Relaxed structures: Fm-3m PbF2(110) on I4/mmm PbF4(001)

3 cells of PbF2(110) on 4 of PbF4(001), with [001] along [110]; the film is strained by +2.7% and −3.2% in the plane and +0.4% along its normal. The learned potential PET-MAD placed the film on the substrate, for up to three pairs of terminations. DFT then relaxed up to 6 Å on each side of the interface, with the rest of the substrate held and the rest of the film rigid, and the same atoms of each slab alone.

The interface (134 F and 47 Pb atoms), relaxed in r2SCAN+rVV10:
181
Lattice="4.2807 4.2807 0 -8.5613 8.5613 0 0 0 51.84" pbc="T T F"
F -0.01 4.284 6.699
F 4.27 4.284 6.699
F -4.291 8.565 6.699
F -0.01 8.565 6.699
F -0.007 2.141 8.613
F -2.145 4.276 8.613
F 2.136 4.276 8.613
F -4.288 6.421 8.613
F -0.007 6.421 8.613
F -6.426 8.557 8.613
F -2.145 8.557 8.613
F -4.288 10.702 8.613
Pb -0.004 4.282 8.655
Pb 4.277 4.282 8.655
Pb -4.285 8.563 8.655
Pb -0.004 8.563 8.655
F 0.001 0.005 10.625
F -4.28 4.285 10.625
F 0.001 4.285 10.625
F -4.28 8.566 10.625
F -2.139 2.143 10.676
F 2.142 2.143 10.676
F -6.42 6.423 10.676
F -2.139 6.423 10.676
Pb -2.14 2.14 12.649
F 0 2.14 12.649
Pb 2.14 2.14 12.649
F -2.14 4.281 12.649
F 2.14 4.281 12.649
Pb -6.421 6.421 12.649
F -4.281 6.421 12.649
Pb -2.14 6.421 12.649
F 0 6.421 12.649
F -6.421 8.561 12.649
F -2.14 8.561 12.649
F -4.281 10.702 12.649
F 0 0 14.513
F -4.281 4.281 14.513
F 0 4.281 14.513
F -4.281 8.561 14.513
F -2.14 2.14 14.63
F 2.14 2.14 14.63
F -6.421 6.421 14.63
F -2.14 6.421 14.63
Pb 0 0 16.494
F 0 2.14 16.494
Pb -4.281 4.281 16.494
F -2.14 4.281 16.494
Pb 0 4.281 16.494
F 2.14 4.281 16.494
F -4.281 6.421 16.494
F 0 6.421 16.494
F -6.421 8.561 16.494
Pb -4.281 8.561 16.494
F -2.14 8.561 16.494
F -4.281 10.702 16.494
F -2.14 2.14 18.359
F 2.14 2.14 18.359
F -6.421 6.421 18.359
F -2.14 6.421 18.359
F 0 0 18.476
F -4.281 4.281 18.476
F 0 4.281 18.476
F -4.281 8.561 18.476
Pb -2.14 2.14 20.34
F 0 2.14 20.34
Pb 2.14 2.14 20.34
F -2.14 4.281 20.34
F 2.14 4.281 20.34
Pb -6.421 6.421 20.34
F -4.281 6.421 20.34
Pb -2.14 6.421 20.34
F 0 6.421 20.34
F -6.421 8.561 20.34
F -2.14 8.561 20.34
F -4.281 10.702 20.34
F 0.047 4.325 22.22
F 4.222 4.256 22.207
F -0.041 8.498 22.186
F -4.246 8.635 22.183
F -2.138 2.139 22.329
F 2.14 2.145 22.329
F -2.129 6.421 22.328
F -2.149 10.702 22.328
F -4.279 6.433 24.135
Pb -4.293 4.296 24.16
F -2.155 4.273 24.231
Pb -0.005 4.298 24.201
Pb 4.274 4.285 24.189
F -6.42 8.583 24.208
Pb -4.285 8.569 24.157
F 0 2.15 24.297
F -2.149 8.575 24.344
F 2.136 4.294 24.445
F -0.004 6.446 24.401
F -4.292 10.699 24.387
F -4.228 4.497 26.138
F -4.364 8.385 26.135
F -0.186 4.228 26.2
F -8.364 8.627 26.188
Pb -1.374 3.544 28.526
Pb -4.26 6.363 28.495
Pb -7.144 9.193 28.531
F -1.774 5.977 28.578
F -6.745 6.755 28.578
F -0.999 1.087 28.666
F 1.049 3.095 28.653
F -3.776 3.959 28.748
F -4.743 8.773 28.754
Pb 2.162 4.229 30.436
Pb -0.688 7.082 30.43
Pb -3.545 9.931 30.433
F -2.415 2.478 30.518
F -0.396 4.527 30.468
F -5.283 5.377 30.464
F -3.227 7.356 30.472
F -8.117 8.207 30.476
F -6.101 10.263 30.518
Pb -1.41 3.505 32.632
Pb -4.257 6.362 32.623
F 0.368 8.14 32.639
F -4.595 8.865 32.644
Pb -7.099 9.223 32.637
F 1.094 3.163 32.659
F 3.239 5.287 32.658
F -1.758 6.012 32.656
F -2.474 10.993 32.651
F -2.455 2.458 34.696
Pb 2.165 4.223 34.697
F -0.349 4.566 34.697
F -5.309 5.312 34.696
Pb -0.689 7.076 34.697
F -3.203 7.42 34.697
F -8.163 8.166 34.696
Pb -3.543 9.93 34.697
F -6.056 10.274 34.697
F 1.112 3.171 36.787
Pb -1.402 3.509 36.788
F 3.218 5.28 36.788
F -1.742 6.025 36.787
Pb -4.256 6.363 36.788
F 0.365 8.134 36.788
F -4.596 8.879 36.787
Pb -7.11 9.217 36.788
F -2.489 10.987 36.788
F -2.455 2.458 38.879
Pb 2.165 4.223 38.88
F -0.349 4.566 38.879
F -5.309 5.312 38.879
Pb -0.689 7.076 38.88
F -3.203 7.42 38.879
F -8.163 8.166 38.879
Pb -3.543 9.93 38.88
F -6.056 10.274 38.879
Pb -1.405 3.514 40.943
Pb -4.259 6.368 40.943
Pb -7.113 9.222 40.943
F 1.104 3.171 40.965
F 3.227 5.288 40.962
F -1.75 6.025 40.965
F 0.374 8.141 40.962
F -4.604 8.878 40.965
F -2.48 10.995 40.962
F -2.399 2.511 43.144
F -0.399 4.516 43.147
F -5.253 5.365 43.144
F -3.252 7.37 43.147
F -8.106 8.218 43.144
F -6.106 10.224 43.147
Pb 2.164 4.222 43.187
Pb -0.69 7.076 43.187
Pb -3.544 9.93 43.187
F -0.997 1.067 45.028
F 1.049 3.106 45.026
F -3.851 3.921 45.028
F -1.805 5.96 45.026
F -6.705 6.775 45.028
F -4.659 8.813 45.026
Pb -1.403 3.509 45.067
Pb -4.256 6.363 45.067
Pb -7.11 9.216 45.067

The strained slab of Fm-3m PbF2(110) alone (54 F and 27 Pb atoms), relaxed in r2SCAN+rVV10:
81
Lattice="4.2807 4.2807 0 -8.5613 8.5613 0 0 0 30.24" pbc="T T F"
F -1.004 1.06 6.91
F 1.038 3.099 6.915
Pb -1.409 3.508 6.872
F -3.858 3.915 6.907
F -1.817 5.955 6.914
Pb -4.263 6.364 6.87
F -6.712 6.767 6.912
F -4.672 8.812 6.917
Pb -7.118 9.213 6.872
Pb 2.155 4.221 8.74
Pb -0.696 7.074 8.74
Pb -3.551 9.929 8.744
F -2.409 2.509 8.773
F -0.411 4.507 8.776
F -5.264 5.365 8.771
F -3.263 7.364 8.772
F -8.118 8.215 8.772
F -6.117 10.215 8.771
F 3.211 5.282 10.949
F 1.098 3.165 10.95
Pb -1.413 3.504 10.976
F -1.751 6.011 10.952
Pb -4.262 6.359 10.975
F 0.364 8.135 10.952
F -4.615 8.868 10.955
Pb -7.126 9.219 10.975
F -2.49 10.995 10.955
Pb 2.158 4.221 13.03
F -0.356 4.565 13.03
F 1.819 6.737 13.029
Pb -0.696 7.075 13.03
F -3.209 7.418 13.03
F -1.035 9.591 13.029
Pb -3.549 9.928 13.03
F -6.063 10.272 13.03
F -3.889 12.444 13.029
F 1.105 3.17 15.12
Pb -1.409 3.507 15.121
F 3.212 5.278 15.121
F -1.749 6.023 15.12
Pb -4.263 6.361 15.121
F 0.358 8.132 15.121
F -4.602 8.877 15.12
Pb -7.117 9.215 15.121
F -2.496 10.986 15.121
Pb 2.158 4.221 17.212
F -0.356 4.565 17.212
F 1.819 6.737 17.211
Pb -0.696 7.075 17.212
F -3.209 7.418 17.212
F -1.035 9.591 17.211
Pb -3.549 9.928 17.212
F -6.063 10.272 17.212
F -3.889 12.444 17.211
F 1.097 3.169 19.298
Pb -1.412 3.512 19.276
F 3.221 5.286 19.295
F -1.757 6.023 19.298
Pb -4.266 6.366 19.276
F 0.367 8.14 19.295
F -4.61 8.877 19.298
Pb -7.119 9.22 19.276
F -2.487 10.993 19.295
F -2.405 2.509 21.477
Pb 2.157 4.22 21.52
F -0.406 4.514 21.48
F -5.259 5.363 21.477
Pb -0.697 7.074 21.52
F -3.259 7.368 21.48
F -8.113 8.217 21.477
Pb -3.55 9.928 21.52
F -6.113 10.222 21.48
F -1.004 1.065 23.361
F 1.042 3.104 23.359
Pb -1.409 3.507 23.4
F -3.858 3.919 23.361
F -1.812 5.958 23.359
Pb -4.263 6.361 23.4
F -6.712 6.773 23.361
F -4.665 8.812 23.359
Pb -7.117 9.215 23.4
